Relaxed structures from a DFT study of the etch step (*Si)2(*SiH)SiCl + Cl(g) → Si-Cl-Si, with the radical bridging the two atoms whose bond has parted (Cl• breaking the Si-Si dimer bond) on Si(100)-(2×1), with one H on each dimer atom

They can include metastable forms and reference structures, such as a clean host or a free molecule. Learned potentials proposed many of the starting structures, and made any amorphous part.

A slab (Cl2H23Si56, net moment 1 μB), relaxed in r2SCAN+rVV10 with the first 32 atoms held:
81
Lattice="10.8715 0 0 0 10.8715 0 0 0 25" pbc="T T F"
H 0.806 0.806 6.005
H 6.239 0.804 6
H 1.912 1.912 6.005
H 7.35 1.914 6
H 3.524 3.524 6.005
H 8.957 3.522 6
H 4.63 4.63 6.005
H 10.068 4.632 6
H 0.804 6.239 6
H 6.242 6.242 6.005
H 7.348 7.348 6.005
H 1.914 7.35 6
H 3.522 8.957 6
H 8.959 8.959 6.005
H 4.632 10.068 6
H 10.066 10.066 6.005
Si 0 0 6.928
Si 5.436 0 6.928
Si 2.718 2.718 6.928
Si 8.154 2.718 6.928
Si 0 5.436 6.928
Si 5.436 5.436 6.928
Si 2.718 8.154 6.928
Si 8.154 8.154 6.928
Si 4.077 1.359 8.287
Si 9.513 1.359 8.287
Si 1.359 4.077 8.287
Si 6.795 4.077 8.287
Si 4.077 6.795 8.287
Si 9.513 6.795 8.287
Si 1.359 9.513 8.287
Si 6.795 9.513 8.287
Si 8.13 0.028 9.642
Si 5.461 2.703 9.639
Si 10.845 2.742 9.644
Si 8.162 5.418 9.645
Si 2.697 5.462 9.644
Si 0.033 8.129 9.638
Si 2.745 10.836 9.646
Si 5.413 8.17 9.651
Si 1.361 1.355 10.907
Si 4.093 4.095 10.915
Si 6.782 6.787 10.943
Si 9.524 9.515 10.899
Si 6.793 1.373 11.079
Si 9.495 4.078 11.076
Si 1.364 6.795 11.086
Si 4.073 9.492 11.099
Si 2.743 2.721 12.203
Si 8.174 8.158 12.211
Si 0.005 10.87 12.226
Si 5.423 5.43 12.29
Si 5.435 0.008 12.464
Si 8.146 2.728 12.498
Si 10.854 5.447 12.464
Si 2.71 8.134 12.527
Si 1.385 3.953 13.618
Si 9.596 1.287 13.711
Si 3.983 1.425 13.704
Si 9.436 6.877 13.722
Si 6.907 9.473 13.67
Si 1.271 9.588 13.735
Si 6.715 4.154 13.782
Si 4.176 6.734 13.807
Si 2.2 0.51 14.94
Si 0.51 2.219 14.928
Si 6 7.733 14.928
Si 8.667 10.379 14.933
Si 4.961 3.113 15.001
Si 7.655 5.978 14.967
Si 10.354 8.665 14.952
Si 3.685 5.101 15.483
H 2.598 0.149 16.332
H 0.113 2.617 16.307
H 5.423 2.59 16.319
H 5.651 8.22 16.289
H 10.726 8.292 16.347
H 8.257 10.757 16.317
Cl 1.82 5.324 16.414
H 8.069 5.631 16.355
Cl 4.876 5.574 17.167

A slab (Cl2H23Si56), relaxed in r2SCAN+rVV10 with the first 32 atoms held:
81
Lattice="10.8715 0 0 0 10.8715 0 0 0 27.5" pbc="T T F"
H 0.806 0.806 6.005
H 6.239 0.804 6
H 1.912 1.912 6.005
H 7.35 1.914 6
H 3.524 3.524 6.005
H 8.957 3.522 6
H 4.63 4.63 6.005
H 10.068 4.632 6
H 0.804 6.239 6
H 6.242 6.242 6.005
H 7.348 7.348 6.005
H 1.914 7.35 6
H 3.522 8.957 6
H 8.959 8.959 6.005
H 4.632 10.068 6
H 10.066 10.066 6.005
Si 0 0 6.928
Si 5.436 0 6.928
Si 2.718 2.718 6.928
Si 8.154 2.718 6.928
Si 0 5.436 6.928
Si 5.436 5.436 6.928
Si 2.718 8.154 6.928
Si 8.154 8.154 6.928
Si 4.077 1.359 8.287
Si 9.513 1.359 8.287
Si 1.359 4.077 8.287
Si 6.795 4.077 8.287
Si 4.077 6.795 8.287
Si 9.513 6.795 8.287
Si 1.359 9.513 8.287
Si 6.795 9.513 8.287
Si 8.134 0.02 9.641
Si 5.463 2.69 9.639
Si 10.863 2.737 9.637
Si 8.163 5.419 9.635
Si 2.691 5.463 9.64
Si 0.022 8.132 9.642
Si 5.417 8.162 9.637
Si 2.734 10.862 9.635
Si 1.372 1.371 10.938
Si 4.077 4.077 10.901
Si 6.783 6.781 10.938
Si 9.513 9.512 10.923
Si 9.517 4.084 11.043
Si 4.069 9.508 11.043
Si 6.798 1.356 11.079
Si 1.358 6.795 11.084
Si 0.007 0.003 12.223
Si 2.746 2.736 12.237
Si 5.418 5.407 12.238
Si 8.151 8.147 12.223
Si 8.188 2.716 12.436
Si 5.438 10.838 12.436
Si 10.843 5.451 12.457
Si 2.703 8.182 12.457
Si 9.594 1.285 13.706
Si 3.98 1.359 13.681
Si 1.362 3.965 13.683
Si 6.795 4.173 13.682
Si 4.188 6.791 13.683
Si 9.431 6.886 13.73
Si 6.868 9.431 13.706
Si 1.268 9.594 13.73
Si 2.765 5.388 14.841
Si 2.199 0.496 14.948
Si 0.498 2.187 14.948
Si 5.442 2.711 14.869
Si 7.657 5.955 14.948
Si 5.966 7.656 14.948
Si 10.331 8.694 14.931
Si 8.638 10.387 14.905
H 6.116 2.037 16.012
Cl 4.127 4.027 16.155
H 2.616 0.114 16.33
H 0.114 2.611 16.327
H 8.038 5.539 16.33
H 5.542 8.041 16.326
H 10.656 8.368 16.347
H 8.25 10.776 16.294
Cl 1.847 6.306 16.442

A slab (Cl2H23Si56, net moment 1 μB), relaxed in r2SCAN+rVV10 with the first 32 atoms held:
81
Lattice="10.8715 0 0 0 10.8715 0 0 0 27.5" pbc="T T F"
H 0.806 0.806 6.005
H 6.239 0.804 6
H 1.912 1.912 6.005
H 7.35 1.914 6
H 3.524 3.524 6.005
H 8.957 3.522 6
H 4.63 4.63 6.005
H 10.068 4.632 6
H 0.804 6.239 6
H 6.242 6.242 6.005
H 7.348 7.348 6.005
H 1.914 7.35 6
H 3.522 8.957 6
H 8.959 8.959 6.005
H 4.632 10.068 6
H 10.066 10.066 6.005
Si 0 0 6.928
Si 5.436 0 6.928
Si 2.718 2.718 6.928
Si 8.154 2.718 6.928
Si 0 5.436 6.928
Si 5.436 5.436 6.928
Si 2.718 8.154 6.928
Si 8.154 8.154 6.928
Si 4.077 1.359 8.287
Si 9.513 1.359 8.287
Si 1.359 4.077 8.287
Si 6.795 4.077 8.287
Si 4.077 6.795 8.287
Si 9.513 6.795 8.287
Si 1.359 9.513 8.287
Si 6.795 9.513 8.287
Si 8.128 0.026 9.645
Si 5.46 2.694 9.644
Si 10.87 2.738 9.638
Si 8.167 5.42 9.642
Si 2.691 5.463 9.649
Si 0.021 8.133 9.648
Si 5.416 8.155 9.638
Si 2.733 10.858 9.642
Si 1.381 1.38 10.949
Si 4.076 4.077 10.919
Si 6.774 6.773 10.95
Si 9.509 9.516 10.922
Si 9.539 4.096 11.04
Si 4.058 9.486 11.04
Si 6.792 1.362 11.087
Si 1.355 6.798 11.095
Si 0 0.013 12.235
Si 8.141 8.153 12.235
Si 2.755 2.745 12.287
Si 5.408 5.398 12.287
Si 8.196 2.753 12.426
Si 5.401 10.829 12.425
Si 10.852 5.452 12.49
Si 2.701 8.174 12.489
Si 9.584 1.321 13.695
Si 4.011 1.36 13.712
Si 1.402 4.001 13.746
Si 6.792 4.143 13.712
Si 4.151 6.754 13.745
Si 6.832 9.441 13.695
Si 1.252 9.602 13.75
Si 9.424 6.901 13.75
Si 5.504 2.648 14.887
Si 10.271 8.755 14.945
Si 8.583 10.443 14.888
Si 2.202 0.506 14.967
Si 0.493 2.205 14.969
Si 7.647 5.951 14.967
Si 5.948 7.661 14.968
Si 2.76 5.395 15.067
Cl 1.502 6.646 16.134
H 6.036 2.117 16.169
H 8.205 10.82 16.281
H 2.585 0.13 16.359
H 0.099 2.587 16.356
H 8.022 5.569 16.359
H 5.566 8.055 16.355
H 10.516 8.51 16.391
Cl 3.723 4.44 16.655
